Relaxed structures: amorphous Al29W28P25Si18

A learned potential made each cell by melting and quenching, and DFT then relaxed it at 0 K.

A cell of the glass, with its volume free (29 Al, 25 P, 18 Si and 28 W atoms), relaxed in r2SCAN:
100
Lattice="11.7322 0 0 0 11.7322 0 0 0 11.7322" pbc="T T T"
W 2.052 4.604 0.249
P 0.076 6.081 0.29
Al 6.054 8.057 0.697
Al 6.57 2.916 0.833
Al 2.282 7.239 0.756
W 10.846 3.955 0.977
P 8.479 8.175 1.027
Al 9.172 11.679 1.131
Si 11.161 10.169 1.314
Al 5.631 0.429 1.443
P 4.539 9.855 1.453
W 1.953 10.069 1.468
Al 6.255 5.529 1.715
W 0.003 0.932 1.795
P 2.402 0.636 1.878
W 3.938 2.469 1.874
Al 9.65 6.245 1.936
P 9.63 2.172 2.004
Si 1.345 3.113 2.024
Si 3.28 5.089 2.513
W 8.364 4.04 2.6
W 0.564 5.714 2.714
Si 1.661 8.005 3.108
Al 9.06 9.466 3.073
P 7.714 11.584 3.072
Al 6.064 3.151 3.423
Al 5.62 10.38 3.492
W 11.111 3.1 3.775
Al 7.532 6.322 3.766
Si 10.972 7.512 3.825
W 11.662 9.882 3.84
P 2.223 10.874 3.861
Si 4.517 1.217 4.015
W 1.929 1.639 4.04
Si 5.16 5.607 4.085
P 7.039 8.603 4.215
Si 11.186 0.584 4.257
Si 1.616 4.199 4.303
Al 8.289 1.917 4.372
W 9.811 5.513 4.651
W 2.888 6.334 4.779
Al 4.019 8.587 4.772
W 3.878 3.552 4.984
Si 1.129 8.199 5.595
W 3.961 11.018 5.555
P 6.552 11.084 5.628
W 6.916 4.244 5.665
Si 10.022 10.575 5.757
W 6.016 7.133 5.898
W 0.449 5.708 6.009
W 1.117 11.724 6.019
P 10.56 3.742 6.147
P 8.33 6.664 6.132
W 5.784 1.576 6.191
W 10.248 1.375 6.349
W 10.375 7.974 6.377
Si 3.238 1.565 6.49
W 1.183 3.009 6.461
W 7.871 9.295 6.571
P 8.129 2.577 6.81
P 2.797 4.856 6.801
P 5.389 9.319 6.808
Si 2.364 9.643 6.971
P 5.047 3.739 7.101
W 8.105 0.221 7.397
W 9.687 5.375 7.609
Al 3.95 7.092 7.565
Al 11.649 9.89 7.647
P 0.428 1.248 7.947
Al 6.562 5.359 8.024
P 11.629 6.822 8.084
Si 0.142 4.28 8.344
P 5.634 0.235 8.378
Al 2.513 0.036 8.517
Al 6.676 7.859 8.458
Si 9.279 8.133 8.69
W 4.057 9.766 8.783
Si 9.942 0.951 8.981
W 4.045 4.774 9.097
Al 4.529 2.166 9.15
Al 7.871 10.228 9.33
Al 7.325 1.599 9.5
W 1.9 2.458 9.472
P 8.284 6.19 9.504
P 1.796 4.961 9.677
P 11.082 10.85 9.772
Al 10.268 3.271 10.058
P 6.333 3.718 10.085
Al 4.123 7.223 10.208
Al 0.124 7.785 10.289
P 5.948 9.033 10.272
Si 2.301 8.972 10.653
Al 9.753 9.236 11.012
Al 1.071 0.005 11.15
Al 3.823 10.96 11.113
P 3.726 1.569 11.29
Si 0.551 2.435 11.476
P 7.372 0.651 11.596
Al 8.464 4.731 11.571
Al 4.643 4.627 11.728

A cell of the glass, with its volume free (29 Al, 25 P, 18 Si and 28 W atoms), relaxed in r2SCAN:
100
Lattice="11.7123 0 0 0 11.7123 0 0 0 11.7123" pbc="T T T"
W 1.047 1.614 0.096
W 9.233 4.382 0.124
W 10.799 6.946 0.141
Al 3.372 0.288 0.291
Si 0.569 10.9 0.334
P 4.584 3.153 0.379
P 5.674 6.463 0.712
Al 9.902 9.405 0.685
W 5.852 1.237 0.897
W 6.545 4.29 1.076
Al 1.712 6.154 1.099
Al 5.143 8.997 1.132
Si 8.347 2.157 1.26
P 7.593 8.576 1.317
W 10.322 0.282 1.433
Si 10.777 2.728 1.542
P 1.632 3.57 1.53
Al 2.522 8.724 1.579
P 9.223 6.146 1.829
Si 0.022 7.915 2.269
Si 0.88 0.327 2.447
W 11.295 4.952 2.412
P 5.498 11.119 2.361
W 4.042 6.792 2.468
Al 7.878 0.189 2.705
W 7.082 6.586 2.849
W 8.588 4.054 2.953
P 4.777 4.417 3.033
Si 6.459 2.539 3.069
Si 1.407 9.899 3.35
Si 9.746 10.243 3.259
W 2.394 4.868 3.393
W 7.135 9.561 3.517
W 4.043 9.688 3.627
Al 10.224 1.083 3.844
Al 2.082 2.156 3.823
Si 9.017 7.982 3.877
P 5.332 7.822 4.303
P 3.573 0.373 4.442
Si 0.43 6.197 4.403
Si 10.592 3.667 4.49
Al 2.602 7.458 4.549
W 11.319 8.638 4.648
W 5.922 0.296 4.707
P 7.367 5.071 4.824
Al 8.021 1.989 4.96
W 9.745 5.903 5.086
P 0.143 2.006 5.203
W 5.038 5.513 5.185
Si 3.108 3.852 5.554
Al 8.83 9.934 5.629
W 7.335 7.552 5.769
Si 5.925 9.778 5.804
Al 2.762 10.222 5.87
Al 5.434 2.822 6.095
P 0.501 10.499 6.219
P 4.094 0.664 6.579
Al 8.782 3.834 6.581
P 9.953 7.888 6.583
W 4.185 8.158 6.592
Al 1.237 8.033 6.734
Al 11.465 5.579 7.056
Al 6.932 0.32 7.218
Al 11.252 0.944 7.178
P 1.615 4.117 7.248
Al 3.309 5.814 7.296
P 9.205 11.426 7.397
Al 6.232 5.529 7.567
Al 8.756 6.274 7.877
Al 6.874 8.452 8.068
Al 4.079 10.282 8.179
P 6.297 2.39 8.354
P 10.059 2.787 8.443
Si 0.629 10 8.51
W 11.151 7.632 8.841
W 2.424 8.374 9.035
W 0.644 2.894 9.137
W 8.095 4.07 9.137
Si 4.829 7.509 9.053
Al 9.888 10.042 9.183
P 6.178 10.564 9.157
Si 10.438 5.177 9.548
P 3.984 5.368 9.499
Si 0.295 0.434 9.695
P 2.726 1.866 9.917
Al 5.093 1.042 10.025
Al 5.716 4.045 10.156
Si 1.211 6.368 10.264
P 9.114 7.999 10.307
Al 7.508 2.011 10.695
W 6.683 8.214 10.701
W 10.105 2.052 10.794
P 7.449 5.69 10.824
P 9.234 11.482 10.939
W 2.648 4.056 11.021
Al 0.732 8.756 11.04
P 3.105 9.637 10.997
W 3.654 7.247 11.279
W 0.148 4.299 11.353
Al 6.938 10.906 11.37

A cell of the glass, with its volume free (29 Al, 25 P, 18 Si and 28 W atoms), relaxed in r2SCAN:
100
Lattice="11.6984 0 0 0 11.6984 0 0 0 11.6984" pbc="T T T"
Si 5.162 8.313 0.057
Al 6.073 1.581 0.235
Si 11.137 5.845 0.225
Si 11.412 1.617 0.386
P 5.057 10.522 0.355
Si 2.436 4.297 0.557
W 3.556 6.51 0.67
Al 8.92 9.53 1.09
Si 2.911 0.653 1.212
P 11.229 10.075 1.204
W 10.25 3.599 1.339
Al 7.636 3.485 1.591
P 5.203 4.911 1.589
Al 8.966 5.954 1.681
Al 0.125 7.747 1.685
Al 4.232 2.726 1.919
W 1.485 2.532 1.987
Al 6.505 6.849 2.166
P 7.597 11.219 2.232
Al 3.303 10.163 2.31
W 5.225 0.281 2.394
Al 0.626 5.047 2.411
Al 9.189 1.276 2.467
Al 0.53 0.071 2.631
P 3.982 7.907 2.562
P 9.639 8.243 3.135
P 9.941 4.802 3.541
Al 11.202 2.431 3.64
Al 2.986 0.844 3.789
W 6.233 4.441 3.801
Al 1.934 7.884 3.894
Al 7.622 9.343 3.891
P 7.82 2.485 4.089
P 5.43 2.063 4.158
W 8.207 6.473 4.242
W 11.3 6.745 4.217
Si 2.189 3.415 4.264
Si 1.677 10.325 4.332
W 5.587 7.801 4.421
P 5.124 10.328 4.419
Al 10.766 10.159 4.573
W 7.044 0.256 4.666
P 4.534 5.737 4.974
P 1.614 5.509 5.224
W 9.81 0.936 5.309
Al 0.708 0.692 5.747
W 8.791 4.054 5.675
W 4.287 3.497 5.795
P 3.449 8.099 5.832
P 8.633 10.54 5.877
Si 11.191 5.047 6.009
P 11.077 8.314 6.079
Si 7.418 8.05 6.236
Si 3.01 1.447 6.337
P 10.819 2.808 6.325
W 3.26 10.661 6.393
W 6.392 5.735 6.465
Si 6.657 3.307 6.68
W 1.454 3.386 6.745
W 9.386 6.568 6.723
Si 5.951 10.757 6.724
W 3.34 5.88 7.077
Al 7.997 1.327 7.17
Al 1.209 9.211 7.158
W 5.342 1.329 7.279
W 5.261 8.464 7.343
Al 9.353 9.178 7.709
Al 10.476 0.54 7.85
W 10.766 4.239 8.398
Al 8.058 4.727 8.352
P 1.745 7.224 8.402
Al 1.698 11.617 8.418
Si 3.191 2.553 8.536
P 1.271 5.016 8.628
P 0.438 2.12 8.739
Si 5.436 6.333 8.716
P 3.672 9.813 8.685
W 5.335 3.856 8.851
W 7.741 7.416 8.924
P 11.318 10.08 8.898
P 10.03 6.514 9.141
P 8.702 0.776 9.529
Si 6.486 1.456 9.462
Al 4.252 0.324 9.564
Al 5.92 9.535 9.651
W 3.674 7.625 9.843
W 3.192 4.979 9.99
Al 0.139 7.805 10.066
Si 8.338 9.488 10.258
Al 9.556 2.727 10.485
W 1.979 1.412 10.599
P 6.96 3.739 10.676
W 0.318 3.79 10.815
W 8.885 5.214 10.831
Si 4.098 2.807 10.921
Al 0.074 11.197 10.94
W 5.892 5.942 11.134
Al 2.74 10.505 11.252
Si 7.882 7.434 11.501
P 1.935 8.303 11.564

A cell of the glass, with its volume free (29 Al, 25 P, 18 Si and 28 W atoms), relaxed in r2SCAN:
100
Lattice="11.7457 0 0 0 11.7457 0 0 0 11.7457" pbc="T T T"
Si 11.216 2.71 0.042
P 1.873 0.292 0.075
P 4.776 0.605 0.25
W 5.842 2.693 0.172
Si 9.789 0.083 0.317
P 9.891 4.644 0.326
W 0.593 5.035 0.286
Si 2.921 3.975 0.387
W 6.421 7.573 0.505
W 8.756 2.501 0.733
P 8.72 7.238 0.719
Si 3.718 8.564 0.664
Si 10.293 9.535 1.316
P 0.458 7.299 1.397
W 1.364 2.189 1.641
P 6.957 10.478 1.846
W 0.298 11.246 1.775
W 3.313 11.245 1.78
P 6.997 3.764 2.037
Al 2.491 5.991 2.04
Si 10.679 1.565 2.121
Si 3.978 1.838 2.203
P 5.166 6.514 2.198
W 4.479 4.229 2.284
W 10.253 6.156 2.297
W 2.122 8.698 2.413
Si 7.507 6.008 2.503
Al 7.615 1.056 2.614
P 0.516 4.395 2.707
W 8.251 8.564 2.746
W 5.147 9.003 2.715
Al 9.216 3.902 3.184
Al 5.332 11.718 3.588
Al 10.129 10.31 3.724
Al 1.923 0.788 3.825
P 0.823 10.129 3.936
Al 5.925 2.656 4.015
Al 0.529 7.38 3.966
Al 3.212 10.233 4.246
P 9.916 7.713 4.302
P 9.202 0.608 4.525
Al 3.561 7.585 4.478
P 6.516 8.143 4.513
Al 7.6 10.487 4.59
Al 1.646 5.059 4.739
P 3.989 5.182 4.677
W 8.017 6.335 4.942
P 7.756 3.746 5.314
P 3.884 0.739 5.436
W 5.337 9.953 5.673
Al 11.205 1.533 5.822
W 11.37 9.117 5.85
P 0.497 3.621 6.112
Al 5.796 4.848 6.238
Al 1.111 11.331 6.19
Si 2.228 8.933 6.397
Si 0.825 6.942 6.506
Si 9.19 8.159 6.612
Al 9.685 10.97 6.57
Al 6.588 7.369 6.942
Al 4.686 2.274 7.293
Al 3.207 6.443 7.308
P 9.081 5.714 7.364
Al 7.428 9.836 7.383
W 3.454 10.952 7.378
P 5.81 0.117 7.476
Al 2.366 3.703 7.676
Al 11.246 4.97 7.668
Al 8.231 3.392 7.844
P 9.881 1.641 7.859
Si 4.614 8.703 7.878
Si 2.347 1.336 8.187
P 0.189 9.704 8.226
W 10.887 7.505 8.38
Al 5.381 5.674 8.71
W 2.209 8.411 8.882
Al 8.937 11.476 9.162
Si 6.535 10.794 9.429
W 6.478 8.288 9.496
Si 9 8.63 9.459
W 4.436 0.72 9.638
P 0.555 4.222 9.609
W 1.57 11.208 9.612
Al 11.247 1.128 9.739
W 2.901 5.246 9.786
Si 4.318 3.194 9.945
Al 9.28 5.866 9.923
P 3.634 10.113 9.862
Si 0.792 6.6 9.994
P 7.642 2.581 10.27
Si 4.199 7.472 10.281
P 7.002 6.026 10.388
W 1.799 2.424 10.476
W 10.887 10.257 10.462
W 7.236 0.413 11.349
W 10.724 7.671 11.345
Al 5.009 5.276 11.556
W 8.263 9.658 11.644
W 5.415 10.067 11.563
Al 1.273 9.391 11.739

A cell of the glass, with its volume free (29 Al, 25 P, 18 Si and 28 W atoms), relaxed in r2SCAN:
100
Lattice="11.6352 0 0 0 11.6352 0 0 0 11.6352" pbc="T T T"
Al 8.423 11.208 0.035
Si 7.162 5.709 0.051
Si 6.356 9.816 0.082
P 4.008 4.107 0.241
W 4.754 6.455 0.153
P 9.431 8.882 0.164
Al 10.498 3.44 0.327
W 4.044 10.807 0.421
Al 1.767 3.519 0.467
Al 11.178 10.553 0.747
Al 7.307 2.647 0.928
P 10.572 5.535 1.374
P 6.473 7.872 1.386
Al 6.207 0.319 1.672
Si 2.703 1.026 1.672
W 8.802 7.081 1.735
Al 1.098 7.763 1.677
W 0.395 1.779 1.755
P 3.033 6.042 1.921
Al 9.406 1.109 1.969
Al 5.613 4.72 2.054
P 3.792 9.261 2.246
Si 8.189 4.59 2.333
W 1.657 10.318 2.291
Al 8.739 9.777 2.557
W 0.926 5.161 2.786
Al 4.73 2.359 2.876
Al 10.463 3.445 3.114
W 4.761 7.226 3.054
P 11.03 10.083 3.138
Al 6.14 9.738 3.223
W 4.181 11.48 3.4
Si 10.88 6.953 3.616
Si 1.497 2.953 3.815
W 3.752 4.57 3.999
Al 11.457 0.672 4.055
W 6.907 5.821 4.08
P 8.594 7.624 4.121
P 8.407 0.389 4.274
Si 2.316 6.666 4.376
W 0.833 8.746 4.628
P 2.122 10.985 4.688
Al 6.273 1.203 4.755
W 3.522 8.928 4.856
Si 5.94 3.73 5.002
Si 6.081 8.034 5.045
Al 3.424 1.875 5.194
W 11.515 4.877 5.287
W 8.015 9.727 5.282
Si 8.937 5.11 5.428
Si 10.456 9.953 5.402
Si 9.791 2.941 5.48
Si 5.43 10.653 5.532
W 4.421 6.337 5.898
Si 2.288 4.616 6.03
W 10.25 7.418 6.049
W 9.775 0.576 6.368
Al 0.443 2.488 6.378
W 0.639 11.254 6.543
W 7.331 6.459 6.701
W 1.584 6.97 6.787
P 6.528 2.597 6.884
W 4.192 3.509 7.236
P 0.191 8.906 7.202
Al 3.326 10.598 7.194
P 3.621 8.247 7.442
W 6.169 9.069 7.404
W 5.354 0.619 7.515
P 7.509 11.104 7.544
P 11.262 5.89 7.588
P 8.51 8.353 7.554
Al 2.475 1.469 7.748
P 5.553 5.51 7.81
Si 8.869 2.203 8.006
Al 8.359 4.688 8.274
P 2.463 5.006 8.344
W 11.368 1.276 8.729
P 1.47 11.211 8.928
Si 9.345 11.479 9.08
W 1.746 8.892 9.159
P 4.219 1.989 9.261
Si 10.364 3.524 9.371
Al 1.194 3.396 9.453
Al 5.089 10.343 9.504
Al 6.003 7.448 9.593
Al 10.77 9.16 9.66
W 8.031 9.449 9.68
Al 6.669 0.863 9.783
Al 5.091 4.342 9.82
Al 10.71 5.856 9.924
Al 2.741 6.477 10.148
P 7.367 3.836 10.345
Si 8.6 7.072 10.421
W 2.067 1.148 10.648
W 8.967 1.85 10.562
P 3.827 8.625 10.771
P 0.689 7.305 10.859
P 11.173 0.873 11.196
P 1.816 10.426 11.322
Al 4.592 1.791 11.575

A cell of the glass, with its volume free (29 Al, 25 P, 18 Si and 28 W atoms), relaxed in r2SCAN:
100
Lattice="11.7061 0 0 0 11.7061 0 0 0 11.7061" pbc="T T T"
W 4.966 3.898 0.001
P 1.779 5.298 0.143
W 2.331 0.683 0.262
P 7.035 11.56 0.343
Al 1.237 10.018 0.509
Si 6.157 5.925 0.698
Al 11.597 6.567 0.846
Al 10.371 8.947 0.814
Al 9.219 0.606 1.046
W 5.186 1.291 1.09
Al 7.817 7.976 1.248
Si 3.919 10.54 1.197
Si 3.121 2.872 1.317
Si 2.581 7.867 1.254
Si 6.893 3.253 1.594
P 9.671 5.215 1.632
W 5.044 8.048 1.7
Al 10.767 3.067 1.825
W 3.216 5.271 2.245
P 0.98 1.021 2.261
Al 6.584 10.259 2.25
P 8.935 10.015 2.507
W 0.6 8.463 2.565
W 7.542 5.839 2.75
Al 11.331 10.902 2.866
W 3.328 0.848 3.114
P 9.149 1.872 3.097
Al 4.837 3.419 3.165
P 1.261 6.217 3.163
P 5.75 0.647 3.4
Al 1.487 3.209 3.393
P 5.12 6.228 3.527
Al 10.152 6.897 3.552
Si 2.061 10.263 3.697
W 3.087 7.883 3.796
Al 7.907 8.145 3.923
W 4.539 10.173 3.907
Al 7.464 3.295 4.155
P 11.654 5.26 4.688
W 10.135 9.447 4.672
Al 2.909 5.06 4.91
Al 9.583 0.461 4.953
P 7.95 5.606 5.179
Si 0.635 8.307 5.231
P 6.061 8.759 5.228
Si 2.663 2.131 5.301
W 5.372 2.052 5.399
Si 3.493 0.088 5.619
Al 0.394 10.976 5.56
Al 8.054 10.162 5.893
W 0.885 3.605 6.111
P 3.447 7.295 6.146
P 7.379 0.957 6.209
W 2.631 9.583 6.154
P 4.883 4.257 6.259
W 5.797 6.568 6.26
Si 11.194 1.619 6.406
Al 9.006 7.558 6.356
W 5.603 10.847 6.506
Al 0.754 6.33 6.8
W 7.212 4.015 6.91
Al 9.996 4.056 6.939
P 10.339 9.739 7.202
W 1.686 0.647 7.421
W 3.107 5.372 7.593
Al 3.611 2.676 7.72
W 6.802 8.66 7.69
P 10.42 6.357 7.919
Si 0.925 9.871 7.892
P 4.251 9.408 7.954
Si 4.067 0.196 8.139
W 6.21 1.497 8.334
P 7.087 6.13 8.305
Al 8.707 2.337 8.515
Al 10.756 11.685 8.458
Si 1.329 4.066 8.57
P 6.855 10.98 8.794
W 4.963 7.284 8.898
Al 9.285 8.26 8.946
W 11.319 2.441 8.957
Si 6.667 3.93 9.373
P 2.602 7.089 9.376
P 4.467 4.908 9.555
Si 1.94 1.653 9.663
Al 10.139 4.695 9.659
P 1.201 8.724 9.84
Al 2.472 10.824 9.779
Si 4.367 2.009 10.243
W 7.158 7.303 10.459
P 10.111 10.237 10.539
Al 7.735 9.796 10.593
W 5.066 11.305 10.566
W 7.117 1.999 10.933
Si 9.656 2.536 10.997
P 5.246 8.796 10.959
Al 11.466 0.627 11.076
Si 9.503 6.671 11.139
Al 0.815 3.142 11.424
W 3.907 6.555 11.355
W 8.048 4.545 11.525
